Relaxed crystal structures

CuCdAlS3 (C2221), relaxed in r2SCAN:
{"group": "C222_1", "cell": {"a": 16.538, "b": 5.465, "c": 5.442}, "sites": [["Cu", "4a", 0.0758, 0, 0], ["Al", "4a", 0.4235, 0, 0], ["Cd", "4a", 0.7467, 0, 0], ["S", "4b", 0, 0.7424, 0.25], ["S", "8c", 0.1516, 0.2496, 0.2597]]}
